Relaxed surfaces of BaIrF6 (R-3)

Miller indices refer to the conventional cell with roughly a = 7.4 Å, c = 7.3 Å. A slab's termination, or an adsorbate's site, needn't be the most stable one. Unless it was free, the lattice is the bulk crystal's, which may come from another functional.

A (11-20) slab with H added as an adsorbate (2 Ba, 12 F, 1 H and 2 Ir atoms, net moment 1 μB), relaxed in r2SCAN with the first 8 atoms held:
17
Lattice="4.9813 0 0 -1.2861 6.258 0 0 0 22.3849" pbc="T T F"
F 2.791 4.26 6.638
F 0.368 2.787 6.925
F 2.554 1.58 7.703
Ir 1.805 3.392 8.019
Ba 4.883 0.281 8.213
F 1.033 5.2 8.304
F 3.248 3.97 9.209
F 0.824 2.559 9.494
F 3.591 1.045 10.509
F -0.318 6.003 10.683
Ba -0.66 3.424 11.568
F 1.84 4.723 11.72
Ir 2.401 0.321 11.915
F 1.699 2.172 12.183
F 4.003 0.882 13.147
H -0.014 0.251 13.188
F -0.328 5.9 13.277

A (11-20) slab (2 Ba, 12 F and 2 Ir atoms, net moment 2 μB), relaxed in r2SCAN with the first 8 atoms held:
16
Lattice="4.9813 0 0 -1.2861 6.258 0 0 0 22.3849" pbc="T T F"
F 2.791 4.26 6.638
F 0.368 2.787 6.925
F 2.554 1.58 7.703
Ir 1.805 3.392 8.019
Ba 4.883 0.281 8.213
F 1.033 5.2 8.304
F 3.248 3.97 9.209
F 0.824 2.559 9.494
F 3.422 1.162 10.391
F -0.282 6.004 10.671
F 1.935 4.787 11.58
Ba -0.632 3.44 11.67
Ir 2.44 0.332 11.866
F 1.68 2.139 12.182
F 3.873 0.946 12.962
F 0.167 5.72 13.246

A (11-20) slab (2 Ba, 12 F and 2 Ir atoms, net moment 2 μB), relaxed in HSE06+D4 with the first 8 atoms held:
16
Lattice="4.9813 0 0 -1.2861 6.258 0 0 0 22.3849" pbc="T T F"
F 2.791 4.26 6.638
F 0.368 2.787 6.925
F 2.554 1.58 7.703
Ir 1.805 3.392 8.019
Ba 4.883 0.281 8.213
F 1.033 5.2 8.304
F 3.248 3.97 9.209
F 0.824 2.559 9.494
F 3.443 1.125 10.432
F -0.234 5.962 10.672
F 1.966 4.779 11.635
Ba -0.632 3.417 11.684
Ir 2.445 0.304 11.886
F 1.657 2.089 12.168
F 3.835 0.943 13.004
F 0.153 5.699 13.24

A (11-20) slab with H added as an adsorbate (2 Ba, 12 F, 1 H and 2 Ir atoms, net moment 1 μB), relaxed in HSE06+D4 with the first 8 atoms held:
17
Lattice="4.9813 0 0 -1.2861 6.258 0 0 0 22.3849" pbc="T T F"
F 2.791 4.26 6.638
F 0.368 2.787 6.925
F 2.554 1.58 7.703
Ir 1.805 3.392 8.019
Ba 4.883 0.281 8.213
F 1.033 5.2 8.304
F 3.248 3.97 9.209
F 0.824 2.559 9.494
F 3.608 1.02 10.574
F -0.274 5.978 10.71
Ba -0.651 3.411 11.607
F 1.853 4.71 11.792
Ir 2.41 0.298 11.963
F 1.699 2.14 12.205
H -0.02 0.229 13.248
F 3.991 0.837 13.222
F -0.328 5.89 13.311
